Relaxed structures: Pbcn Mo2C(010) on P42/mnm ZnF2(100)

3 cells of Mo2C(010) on 5 of ZnF2(100), with [100] along [010]; the film is strained by +0.2% and −0.8% in the plane and +0.4% along its normal. The learned potential PET-MAD placed the film on the substrate, for up to three pairs of terminations. DFT then relaxed up to 6 Å on each side of the interface, with the rest of the substrate held and the rest of the film rigid, and the same atoms of each slab alone.

The interface (24 C, 80 F, 48 Mo and 40 Zn atoms), relaxed in r2SCAN+rVV10:
192
Lattice="0 4.683 0 -15.6601 0 0 0 0 44.8" pbc="T T F"
F -12.531 1.725 7.288
F -9.399 1.725 7.288
F -6.267 1.725 7.288
F -3.135 1.725 7.288
F -0.003 1.725 7.288
Zn -14.096 2.306 8.262
Zn -10.964 2.306 8.262
Zn -7.832 2.306 8.262
Zn -4.7 2.306 8.262
Zn -1.568 2.306 8.262
F -12.529 3.37 9.138
F -9.397 3.37 9.138
F -6.265 3.37 9.138
F -3.133 3.37 9.138
F -0.001 3.37 9.138
F -14.093 0.973 9.752
F -10.961 0.973 9.752
F -7.829 0.973 9.752
F -4.696 0.973 9.752
F -1.565 0.973 9.752
Zn -12.527 0.006 10.637
Zn -9.395 0.006 10.637
Zn -6.263 0.006 10.637
Zn -3.131 0.006 10.637
Zn 0.001 0.006 10.637
F -14.092 3.748 11.54
F -10.96 3.748 11.54
F -7.829 3.748 11.54
F -4.696 3.748 11.54
F -1.564 3.748 11.54
F -12.528 1.41 12.075
F -9.396 1.41 12.075
F -6.264 1.41 12.075
F -3.132 1.41 12.075
F 0 1.41 12.075
Zn -14.094 2.341 12.981
Zn -10.962 2.341 12.981
Zn -7.83 2.341 12.981
Zn -4.698 2.341 12.981
Zn -1.566 2.341 12.981
F -12.528 3.265 13.905
F -9.396 3.265 13.905
F -6.264 3.265 13.905
F -3.132 3.265 13.905
F 0 3.265 13.905
F -14.094 0.924 14.399
F -10.962 0.924 14.399
F -7.83 0.924 14.399
F -4.698 0.924 14.399
F -1.566 0.924 14.399
Zn -12.528 0 15.323
Zn -9.396 0 15.323
Zn -6.264 0 15.323
Zn -3.132 0 15.323
Zn 0 0 15.323
F -14.094 3.76 16.246
F -10.962 3.76 16.246
F -7.83 3.76 16.246
F -4.698 3.76 16.246
F -1.566 3.76 16.246
F -12.528 1.418 16.741
F -9.396 1.418 16.741
F -6.264 1.418 16.741
F -3.132 1.418 16.741
F 0 1.418 16.741
Zn -14.094 2.341 17.664
Zn -10.962 2.341 17.664
Zn -7.83 2.341 17.664
Zn -4.698 2.341 17.664
Zn -1.566 2.341 17.664
F -12.528 3.265 18.588
F -9.396 3.265 18.588
F -6.264 3.265 18.588
F -3.132 3.265 18.588
F 0 3.265 18.588
F -14.094 0.924 19.082
F -10.962 0.924 19.082
F -7.83 0.924 19.082
F -4.698 0.924 19.082
F -1.566 0.924 19.082
Zn -12.528 0 20.006
Zn -9.396 0 20.006
Zn -6.264 0 20.006
Zn -3.132 0 20.006
Zn 0 0 20.006
F -14.12 3.758 20.923
F -10.939 3.763 20.923
F -4.702 3.769 20.932
F -1.572 3.781 20.913
F -7.833 3.789 20.973
F -12.533 1.416 21.402
F -3.145 1.426 21.427
F -9.395 1.454 21.388
F -6.257 1.452 21.394
F -0.002 1.451 21.412
Zn -10.962 2.321 22.329
Zn -7.833 2.306 22.345
Zn -1.594 2.375 22.301
Zn -14.101 2.336 22.354
Zn -4.714 2.351 22.358
F -12.517 3.324 23.094
F -6.292 3.228 23.296
F -3.149 3.276 23.268
F -0.077 3.267 23.288
F -9.391 3.129 23.398
F -10.904 0.68 23.565
F -7.828 0.689 23.587
F -1.485 0.854 23.646
F -14.043 0.775 23.655
F -4.731 0.785 23.67
Zn -15.569 0.031 24.638
Zn -9.365 0.077 24.629
Zn -3.1 0.244 24.625
Zn -12.419 4.556 24.691
Zn -6.187 4.484 24.823
F -14.082 2.93 25.141
F -11.459 2.573 25.271
F -7.699 2.456 25.526
F -2.113 2.641 25.523
F -4.986 2.692 25.558
C -10.029 0.215 26.63
C -15.405 0.279 26.669
C -4.898 0.27 26.824
Mo -11.592 1.439 26.912
Mo -6.426 1.485 26.901
Mo -3.392 3.688 26.905
Mo -1.313 1.443 26.963
Mo -13.825 3.735 26.957
Mo -8.444 3.717 26.987
C -2.276 0.236 28.247
C -12.707 0.252 28.21
C -7.51 0.271 28.272
Mo -14.453 1.46 28.275
Mo -9.23 1.451 28.315
Mo -10.966 3.74 28.29
Mo -0.571 3.703 28.311
Mo -4.019 1.403 28.403
Mo -5.764 3.786 28.413
Mo -11.858 1.388 29.815
Mo -6.625 1.401 29.841
C -15.319 2.581 29.833
C -10.113 2.597 29.837
Mo -13.57 3.796 29.828
Mo -3.139 3.78 29.838
Mo -1.405 1.378 29.854
C -4.885 2.591 29.889
Mo -8.378 3.8 29.863
Mo -14.44 1.4 31.333
Mo -9.23 1.406 31.339
C -12.718 2.585 31.323
C -7.509 2.585 31.338
C -2.265 2.591 31.337
Mo -10.999 3.779 31.333
Mo -5.788 3.787 31.349
Mo -0.548 3.771 31.335
Mo -3.986 1.395 31.352
C -15.33 0.247 32.878
C -10.11 0.247 32.878
C -4.89 0.247 32.878
Mo -11.829 1.444 32.883
Mo -6.609 1.444 32.883
Mo -1.389 1.444 32.883
Mo -13.61 3.735 32.877
Mo -8.39 3.735 32.877
Mo -3.17 3.735 32.877
C -12.72 0.244 34.345
C -7.5 0.244 34.345
C -2.28 0.244 34.345
Mo -14.456 1.449 34.354
Mo -9.236 1.449 34.354
Mo -4.016 1.449 34.354
Mo -10.982 3.728 34.351
Mo -5.762 3.728 34.351
Mo -0.542 3.728 34.351
Mo -11.818 1.334 35.929
Mo -6.598 1.334 35.929
Mo -1.378 1.334 35.929
Mo -13.611 3.841 35.931
Mo -8.391 3.841 35.931
Mo -3.171 3.841 35.931
C -15.325 2.589 35.953
C -10.105 2.589 35.953
C -4.885 2.589 35.953
Mo -14.265 1.345 37.153
Mo -9.045 1.345 37.153
Mo -3.824 1.345 37.153
Mo -11.162 3.832 37.155
Mo -5.942 3.832 37.155
Mo -0.722 3.832 37.155
C -12.715 2.59 37.486
C -7.495 2.59 37.486
C -2.275 2.59 37.486

The strained slab of Pbcn Mo2C(010) alone (24 C and 48 Mo atoms), relaxed in r2SCAN+rVV10:
72
Lattice="0 4.683 0 -15.6601 0 0 0 0 24" pbc="T T F"
C -15.449 0.294 6.648
C -10.229 0.294 6.648
C -5.009 0.294 6.648
Mo -11.787 1.549 6.953
Mo -6.567 1.549 6.953
Mo -1.346 1.549 6.953
Mo -13.892 3.72 6.954
Mo -8.672 3.72 6.954
Mo -3.452 3.72 6.954
C -12.839 0.293 8.144
C -7.62 0.293 8.144
C -2.399 0.293 8.144
Mo -14.549 1.547 8.155
Mo -9.329 1.547 8.154
Mo -4.109 1.547 8.155
Mo -11.131 3.723 8.153
Mo -5.911 3.723 8.153
Mo -0.691 3.723 8.153
C -15.45 2.635 9.728
C -10.23 2.635 9.728
C -5.01 2.635 9.728
Mo -11.978 1.404 9.768
Mo -6.758 1.404 9.768
Mo -1.538 1.404 9.768
Mo -13.701 3.866 9.769
Mo -8.481 3.866 9.769
Mo -3.261 3.866 9.769
Mo -14.57 1.446 11.234
Mo -9.35 1.446 11.234
Mo -4.13 1.446 11.234
C -12.839 2.635 11.224
C -7.619 2.635 11.224
C -2.399 2.635 11.224
Mo -11.108 3.825 11.234
Mo -5.888 3.825 11.234
Mo -0.668 3.825 11.234
C -15.45 0.294 12.774
C -10.23 0.294 12.774
C -5.01 0.294 12.774
Mo -11.949 1.491 12.779
Mo -6.729 1.491 12.779
Mo -1.509 1.491 12.779
Mo -13.73 3.782 12.773
Mo -8.51 3.782 12.773
Mo -3.29 3.782 12.773
C -12.84 0.291 14.241
C -7.62 0.291 14.241
C -2.4 0.291 14.241
Mo -14.576 1.496 14.25
Mo -9.356 1.496 14.25
Mo -4.136 1.496 14.25
Mo -11.102 3.775 14.247
Mo -5.882 3.775 14.247
Mo -0.661 3.775 14.247
Mo -11.938 1.381 15.825
Mo -6.718 1.381 15.825
Mo -1.498 1.381 15.825
C -15.445 2.635 15.849
C -10.225 2.635 15.849
C -5.005 2.635 15.849
Mo -13.731 3.888 15.827
Mo -8.511 3.888 15.827
Mo -3.291 3.888 15.827
Mo -14.384 1.392 17.049
Mo -9.164 1.392 17.049
Mo -3.944 1.392 17.049
Mo -11.282 3.879 17.051
Mo -6.062 3.879 17.051
Mo -0.842 3.879 17.051
C -12.834 2.637 17.382
C -7.614 2.637 17.382
C -2.394 2.637 17.382

The interface (24 C, 80 F, 48 Mo and 40 Zn atoms), relaxed in r2SCAN+rVV10:
192
Lattice="0 4.683 0 -15.6601 0 0 0 0 44.8" pbc="T T F"
F -12.531 1.725 7.278
F -9.399 1.725 7.278
F -6.267 1.725 7.278
F -3.135 1.725 7.278
F -0.003 1.725 7.278
Zn -14.096 2.306 8.251
Zn -10.964 2.306 8.251
Zn -7.832 2.306 8.251
Zn -4.7 2.306 8.251
Zn -1.568 2.306 8.251
F -12.529 3.37 9.127
F -9.397 3.37 9.127
F -6.265 3.37 9.127
F -3.133 3.37 9.127
F -0.001 3.37 9.127
F -14.093 0.973 9.741
F -10.961 0.973 9.741
F -7.829 0.973 9.741
F -4.696 0.973 9.741
F -1.565 0.973 9.741
Zn -12.527 0.006 10.626
Zn -9.395 0.006 10.626
Zn -6.263 0.006 10.626
Zn -3.131 0.006 10.626
Zn 0.001 0.006 10.626
F -14.092 3.748 11.529
F -10.96 3.748 11.529
F -7.829 3.748 11.529
F -4.696 3.748 11.529
F -1.564 3.748 11.529
F -12.528 1.41 12.064
F -9.396 1.41 12.064
F -6.264 1.41 12.064
F -3.132 1.41 12.064
F 0 1.41 12.064
Zn -14.094 2.341 12.971
Zn -10.962 2.341 12.971
Zn -7.83 2.341 12.971
Zn -4.698 2.341 12.971
Zn -1.566 2.341 12.971
F -12.528 3.265 13.894
F -9.396 3.265 13.894
F -6.264 3.265 13.894
F -3.132 3.265 13.894
F 0 3.265 13.894
F -14.094 0.924 14.389
F -10.962 0.924 14.389
F -7.83 0.924 14.389
F -4.698 0.924 14.389
F -1.566 0.924 14.389
Zn -12.528 0 15.312
Zn -9.396 0 15.312
Zn -6.264 0 15.312
Zn -3.132 0 15.312
Zn 0 0 15.312
F -14.094 3.76 16.235
F -10.962 3.76 16.235
F -7.83 3.76 16.235
F -4.698 3.76 16.235
F -1.566 3.76 16.235
F -12.528 1.418 16.73
F -9.396 1.418 16.73
F -6.264 1.418 16.73
F -3.132 1.418 16.73
F 0 1.418 16.73
Zn -14.094 2.341 17.654
Zn -10.962 2.341 17.654
Zn -7.83 2.341 17.654
Zn -4.698 2.341 17.654
Zn -1.566 2.341 17.654
F -12.528 3.265 18.577
F -9.396 3.265 18.577
F -6.264 3.265 18.577
F -3.132 3.265 18.577
F 0 3.265 18.577
F -14.094 0.924 19.072
F -10.962 0.924 19.072
F -7.83 0.924 19.072
F -4.698 0.924 19.072
F -1.566 0.924 19.072
Zn -12.528 0 19.995
Zn -9.396 0 19.995
Zn -6.264 0 19.995
Zn -3.132 0 19.995
Zn 0 0 19.995
F -10.98 3.774 20.923
F -7.825 3.768 20.919
F -4.695 3.771 20.877
F -1.562 3.764 20.927
F -14.092 3.779 20.965
F -9.397 1.423 21.401
F -3.126 1.405 21.437
F -0.018 1.446 21.396
F -12.529 1.48 21.355
F -6.277 1.465 21.352
Zn -14.086 2.297 22.349
Zn -10.975 2.341 22.324
Zn -7.819 2.325 22.336
Zn -4.707 2.37 22.271
Zn -1.577 2.347 22.356
F -9.4 3.27 23.164
F -6.225 3.274 23.231
F -3.176 3.321 23.19
F -15.655 3.163 23.323
F -12.525 3.127 23.425
F -11.02 0.685 23.527
F -14.059 0.705 23.596
F -4.857 0.854 23.59
F -7.82 0.794 23.67
F -1.541 0.787 23.701
Zn -3.238 0.252 24.538
Zn -9.455 4.644 24.603
Zn -12.517 0.107 24.659
Zn -6.333 4.605 24.711
Zn -0.077 4.449 24.792
F -7.717 3.01 25.253
F -10.517 2.427 25.38
F -1.768 2.966 25.384
F -14.19 2.413 25.577
F -4.435 2.698 25.562
C -11.92 0.2 26.705
C -6.479 0.239 26.764
Mo -15.327 1.244 26.943
Mo -10.149 1.224 26.919
Mo -4.733 1.164 26.919
Mo -2.974 3.778 26.877
C -1.345 0.256 26.952
Mo -13.656 3.906 26.985
Mo -8.321 3.938 26.962
C -9.21 2.565 28.26
C -3.963 2.555 28.303
Mo -7.486 1.34 28.397
C -14.418 2.547 28.388
Mo -10.936 3.773 28.414
Mo -2.249 1.326 28.517
Mo -12.69 1.375 28.461
Mo -5.682 3.732 28.451
Mo -0.486 3.737 28.516
Mo -10.087 1.344 29.825
Mo -4.866 1.315 29.808
Mo -8.299 3.749 29.844
Mo -13.507 3.776 29.847
Mo -3.101 3.753 29.844
Mo -15.296 1.326 29.867
C -6.587 2.53 29.893
C -11.788 2.564 29.909
C -1.372 2.538 29.967
C -14.404 0.204 31.426
C -9.194 0.208 31.409
C -3.99 0.205 31.412
Mo -12.682 1.401 31.426
Mo -7.477 1.382 31.401
Mo -2.275 1.392 31.439
Mo -10.909 3.714 31.406
Mo -5.703 3.692 31.412
Mo -0.464 3.693 31.439
C -11.805 0.204 32.911
C -6.585 0.204 32.911
C -1.365 0.204 32.911
Mo -15.308 1.4 32.903
Mo -10.088 1.4 32.903
Mo -4.868 1.4 32.903
Mo -13.521 3.69 32.905
Mo -8.301 3.69 32.905
Mo -3.081 3.69 32.905
C -14.417 2.546 34.429
C -9.197 2.546 34.429
C -3.977 2.546 34.429
Mo -12.703 1.358 34.451
Mo -7.483 1.358 34.451
Mo -2.263 1.358 34.451
Mo -10.912 3.732 34.452
Mo -5.692 3.732 34.452
Mo -0.472 3.732 34.452
Mo -15.31 1.343 35.916
Mo -10.09 1.343 35.916
Mo -4.87 1.343 35.916
Mo -13.522 3.745 35.918
Mo -8.302 3.745 35.918
Mo -3.082 3.745 35.918
C -11.808 2.542 35.975
C -6.588 2.542 35.975
C -1.368 2.542 35.975
Mo -12.698 1.174 37.292
Mo -7.478 1.174 37.292
Mo -2.258 1.174 37.292
Mo -10.914 3.911 37.291
Mo -5.694 3.911 37.291
Mo -0.474 3.911 37.291
C -14.417 0.203 37.524
C -9.197 0.203 37.524
C -3.977 0.203 37.524

The strained slab of Pbcn Mo2C(010) alone (24 C and 48 Mo atoms), relaxed in r2SCAN+rVV10:
72
Lattice="0 4.683 0 -15.6601 0 0 0 0 24" pbc="T T F"
C -11.824 0.201 6.623
C -6.604 0.201 6.623
C -1.384 0.201 6.623
Mo -15.297 1.116 6.801
Mo -10.077 1.116 6.801
Mo -4.857 1.116 6.801
Mo -13.57 3.966 6.802
Mo -8.35 3.966 6.802
Mo -3.13 3.966 6.802
C -14.434 2.541 8.115
C -9.214 2.541 8.115
C -3.994 2.541 8.115
Mo -12.737 1.318 8.284
Mo -7.517 1.318 8.284
Mo -2.297 1.318 8.284
Mo -10.91 3.764 8.284
Mo -5.69 3.764 8.284
Mo -0.47 3.764 8.284
Mo -15.331 1.337 9.684
Mo -10.111 1.337 9.684
Mo -4.891 1.337 9.684
C -11.824 2.542 9.728
C -6.604 2.542 9.728
C -1.384 2.542 9.728
Mo -13.536 3.746 9.685
Mo -8.316 3.746 9.685
Mo -3.096 3.746 9.685
C -14.434 0.2 11.251
C -9.214 0.2 11.251
C -3.994 0.2 11.251
Mo -12.714 1.389 11.252
Mo -7.494 1.389 11.252
Mo -2.274 1.389 11.252
Mo -10.934 3.694 11.252
Mo -5.714 3.694 11.252
Mo -0.494 3.694 11.252
C -11.824 0.2 12.745
C -6.604 0.2 12.745
C -1.384 0.2 12.745
Mo -15.327 1.397 12.737
Mo -10.107 1.397 12.737
Mo -4.887 1.397 12.737
Mo -13.54 3.687 12.739
Mo -8.32 3.687 12.739
Mo -3.1 3.687 12.739
Mo -12.722 1.354 14.285
Mo -7.502 1.354 14.285
Mo -2.282 1.354 14.285
C -14.436 2.542 14.264
C -9.216 2.542 14.264
C -3.996 2.542 14.264
Mo -10.931 3.729 14.286
Mo -5.711 3.729 14.286
Mo -0.491 3.729 14.286
Mo -15.329 1.34 15.75
Mo -10.109 1.34 15.75
Mo -4.889 1.34 15.75
C -11.827 2.539 15.809
C -6.607 2.539 15.809
C -1.387 2.539 15.809
Mo -13.541 3.742 15.752
Mo -8.321 3.742 15.752
Mo -3.101 3.742 15.752
Mo -12.717 1.17 17.126
Mo -7.497 1.17 17.126
Mo -2.277 1.17 17.126
Mo -10.934 3.908 17.125
Mo -5.714 3.908 17.125
Mo -0.494 3.908 17.125
C -14.436 0.2 17.358
C -9.216 0.2 17.358
C -3.996 0.2 17.358
